Relaxed structures: Fm-3m KF(100) on Cmc21 Bi2GeO5(110)

6 cells of KF(100) on 2 of Bi2GeO5(110), with [001] along [001]; the film is strained by +4.9% and +1.5% in the plane and −0.9% along its normal. The learned potential PET-MAD placed the film on the substrate, for up to three pairs of terminations. DFT then relaxed up to 6 Å on each side of the interface, with the rest of the substrate held and the rest of the film rigid, and the same atoms of each slab alone.

The interface (32 Bi, 42 F, 16 Ge, 42 K and 80 O atoms), relaxed in r2SCAN+rVV10:
212
Lattice="5.356 0 0 0 16.603 0 0 0 51.2" pbc="T T F"
Bi 4.975 4.072 6.747
Bi 4.975 12.374 6.747
O 3.476 5.552 7.121
O 3.476 13.853 7.121
O 3.787 2.497 7.33
O 3.787 10.798 7.33
O 0.701 3.326 8.358
Ge 2.99 6.582 8.434
O 3.189 8.277 8.429
O 0.701 11.627 8.358
Ge 2.99 14.884 8.434
O 3.189 16.578 8.429
Bi 5.094 1.25 8.551
Bi 5.094 9.552 8.551
O 1.252 6.256 8.74
O 1.252 14.557 8.74
Bi 2.475 3.513 9.823
O 3.907 5.916 9.833
Bi 2.475 11.814 9.823
O 3.907 14.217 9.833
Ge 0.277 6.038 10.231
Ge 0.277 14.339 10.231
O 4.147 1.88 10.349
O 4.147 10.181 10.349
O 1.452 1.786 10.547
O 1.452 10.088 10.547
O 0.794 4.546 10.924
O 0.794 12.848 10.924
O 0.457 7.396 11.282
O 0.457 15.698 11.282
Bi 2.665 0.076 11.415
Bi 2.665 8.377 11.415
Bi 5.35 2.529 12.093
O 3.13 3.69 12.127
Bi 5.35 10.83 12.093
O 3.13 11.991 12.127
O 4.139 0.833 12.985
O 4.139 9.135 12.985
O 1.461 0.799 13.084
O 3.13 6.559 13.131
O 1.461 9.1 13.084
O 3.13 14.861 13.131
Ge 2.844 4.867 13.364
Ge 2.844 13.168 13.364
Bi 0.017 7.514 13.772
Bi 0.017 15.815 13.772
O 1.132 4.69 13.869
O 1.132 12.992 13.869
O 3.81 4.366 14.797
O 3.81 12.667 14.797
Bi 2.695 1.542 14.895
Bi 2.695 9.843 14.895
Ge 0.166 4.189 15.303
Ge 0.166 12.49 15.303
O 0.452 2.497 15.536
O 0.452 10.798 15.536
O 4.139 8.257 15.583
O 4.139 16.558 15.583
O 1.461 8.222 15.682
O 1.461 16.524 15.682
O 0.452 5.366 16.54
O 0.452 13.668 16.54
Bi 2.695 6.513 16.634
Bi 2.695 14.814 16.634
Bi 0.017 0.732 17.209
Bi 0.017 9.034 17.209
O 3.13 1.878 17.303
O 3.13 10.18 17.303
O 4.139 7.324 18.161
O 4.139 15.625 18.161
O 3.13 4.748 18.307
O 1.461 7.289 18.26
O 3.13 13.049 18.307
O 1.461 15.591 18.26
Ge 2.844 3.056 18.54
Ge 2.844 11.357 18.54
Bi 0.017 5.703 18.948
Bi 0.017 14.004 18.948
O 1.132 2.879 19.045
O 1.132 11.181 19.045
O 3.81 2.554 19.974
O 3.81 10.856 19.974
Bi 2.695 8.032 20.07
Bi 2.695 16.334 20.07
Ge 0.166 2.378 20.479
Ge 0.166 10.679 20.479
O 0.452 0.685 20.712
O 0.452 8.987 20.712
O 4.139 6.446 20.759
O 4.139 14.747 20.759
O 1.461 6.411 20.858
O 1.461 14.713 20.858
O 0.474 3.551 21.714
O 0.48 11.852 21.713
Bi 2.598 4.76 21.902
Bi 2.708 13.129 21.897
O 3.248 0.299 22.329
O 3.214 8.586 22.303
Bi 5.311 7.293 22.363
Bi 5.333 15.595 22.389
O 1.414 5.587 23.533
O 4.054 5.621 23.478
O 4.107 13.931 23.473
O 1.482 13.952 23.547
Ge 2.778 1.196 23.716
Ge 2.836 9.48 23.719
O 2.853 2.918 23.93
O 3.107 11.175 23.988
O 1.091 0.751 24.058
O 1.112 9.231 24.07
Bi 0.111 12.299 24.345
Bi 5.302 3.982 24.384
O 3.826 8.63 24.948
O 3.78 0.524 25.048
Bi 2.655 6.186 25.292
Bi 2.61 14.498 25.38
Ge 0.134 0.571 25.59
Ge 0.157 8.897 25.563
O 3.973 4.55 26.042
O 1.565 12.783 26.043
O 4.183 12.955 26.038
O 1.351 4.592 26.06
O 0.695 7.444 26.249
O 0.583 15.673 26.262
O 0.372 2.084 26.41
O 5.321 10.405 26.405
Bi 2.56 2.939 26.508
Bi 3.099 11.233 26.484
K 4.401 14.643 28.495
F 2.15 3.575 28.616
F 3.706 11.77 28.607
K 1.495 0.392 28.721
F 4.124 0.658 28.71
K 4.851 3.878 28.658
K 1.575 6.591 28.658
K 4.374 8.928 28.793
K 1.015 11.936 28.811
F 4.23 6.385 28.898
F 1.716 9.268 28.86
F 1.736 14.442 28.866
F 1.583 0.796 31.316
K 4.264 0.776 31.28
K 1.758 3.527 31.33
F 4.439 3.563 31.286
F 1.586 6.289 31.307
F 4.32 14.563 31.278
K 4.271 6.308 31.4
K 1.611 9.108 31.382
F 4.293 9.128 31.357
F 1.428 11.848 31.367
K 4.097 11.866 31.351
K 1.629 14.6 31.376
K 1.601 0.779 33.956
F 4.279 0.779 33.956
F 1.601 3.546 33.956
K 4.279 3.546 33.956
K 1.601 6.313 33.956
F 4.279 6.313 33.956
F 1.601 9.08 33.956
K 4.279 9.08 33.956
K 1.601 11.847 33.956
F 4.279 11.847 33.956
F 1.601 14.614 33.956
K 4.279 14.614 33.956
F 1.601 0.779 36.569
K 4.279 0.779 36.569
K 1.601 3.546 36.569
F 4.279 3.546 36.569
F 1.601 6.313 36.569
K 4.279 6.313 36.569
K 1.601 9.08 36.569
F 4.279 9.08 36.569
F 1.601 11.847 36.569
K 4.279 11.847 36.569
K 1.601 14.614 36.569
F 4.279 14.614 36.569
K 1.601 0.779 39.183
F 4.279 0.779 39.183
F 1.601 3.546 39.183
K 4.279 3.546 39.183
K 1.601 6.313 39.183
F 4.279 6.313 39.183
F 1.601 9.08 39.183
K 4.279 9.08 39.183
K 1.601 11.847 39.183
F 4.279 11.847 39.183
F 1.601 14.614 39.183
K 4.279 14.614 39.183
F 1.6 0.779 41.814
K 4.288 0.787 41.801
F 4.278 3.546 41.814
K 1.61 3.554 41.801
F 1.6 6.313 41.814
K 4.288 6.321 41.801
K 1.61 9.088 41.801
F 4.278 9.08 41.814
F 1.6 11.848 41.814
K 4.288 11.855 41.801
K 1.61 14.623 41.801
F 4.278 14.615 41.814
K 1.6 0.779 44.418
F 4.276 0.775 44.398
F 1.598 3.543 44.398
K 4.278 3.546 44.418
K 1.6 6.313 44.418
F 4.276 6.31 44.398
F 1.598 9.077 44.398
K 4.278 9.08 44.418
K 1.6 11.848 44.418
F 4.276 11.844 44.398
F 1.598 14.611 44.398
K 4.278 14.615 44.418

The strained slab of Fm-3m KF(100) alone (42 F and 42 K atoms), relaxed in r2SCAN+rVV10:
84
Lattice="5.356 0 0 0 16.603 0 0 0 28.8" pbc="T T F"
K 1.596 0.776 6.552
F 4.273 0.775 6.57
F 1.595 3.542 6.57
K 4.274 3.543 6.552
K 1.596 6.31 6.552
F 4.273 6.31 6.57
F 1.595 9.077 6.57
K 4.274 9.077 6.552
K 1.596 11.845 6.552
F 4.273 11.844 6.57
F 1.595 14.611 6.57
K 4.274 14.612 6.552
F 1.595 0.776 9.162
K 4.274 0.776 9.172
K 1.596 3.543 9.172
F 4.273 3.543 9.162
F 1.595 6.31 9.162
K 4.274 6.31 9.172
K 1.596 9.077 9.172
F 4.273 9.077 9.162
F 1.595 11.845 9.162
K 4.274 11.845 9.172
K 1.596 14.612 9.172
F 4.273 14.612 9.162
K 1.596 0.776 11.786
F 4.274 0.776 11.786
F 1.596 3.543 11.786
K 4.274 3.543 11.786
K 1.596 6.31 11.786
F 4.274 6.31 11.786
F 1.596 9.077 11.786
K 4.274 9.077 11.786
K 1.596 11.844 11.786
F 4.274 11.844 11.786
F 1.596 14.611 11.786
K 4.274 14.611 11.786
F 1.596 0.776 14.399
K 4.274 0.776 14.399
K 1.596 3.543 14.399
F 4.274 3.543 14.399
F 1.596 6.31 14.399
K 4.274 6.31 14.399
K 1.596 9.077 14.399
F 4.274 9.077 14.399
F 1.596 11.844 14.399
K 4.274 11.844 14.399
K 1.596 14.611 14.399
F 4.274 14.611 14.399
K 1.596 0.776 17.013
F 4.274 0.776 17.013
F 1.596 3.543 17.013
K 4.274 3.543 17.013
K 1.596 6.31 17.013
F 4.274 6.31 17.013
F 1.596 9.077 17.013
K 4.274 9.077 17.013
K 1.596 11.844 17.013
F 4.274 11.844 17.013
F 1.596 14.611 17.013
K 4.274 14.611 17.013
F 1.595 0.776 19.643
K 4.284 0.784 19.631
F 4.273 3.543 19.643
K 1.606 3.551 19.631
F 1.595 6.31 19.643
K 4.284 6.318 19.631
K 1.606 9.085 19.631
F 4.273 9.077 19.643
F 1.595 11.844 19.643
K 4.284 11.852 19.631
K 1.606 14.62 19.631
F 4.273 14.611 19.643
K 1.596 0.776 22.248
F 4.272 0.772 22.228
F 1.594 3.54 22.228
K 4.274 3.543 22.248
K 1.596 6.31 22.248
F 4.272 6.307 22.228
F 1.594 9.074 22.228
K 4.274 9.077 22.248
K 1.596 11.844 22.248
F 4.272 11.841 22.228
F 1.594 14.608 22.228
K 4.274 14.611 22.248
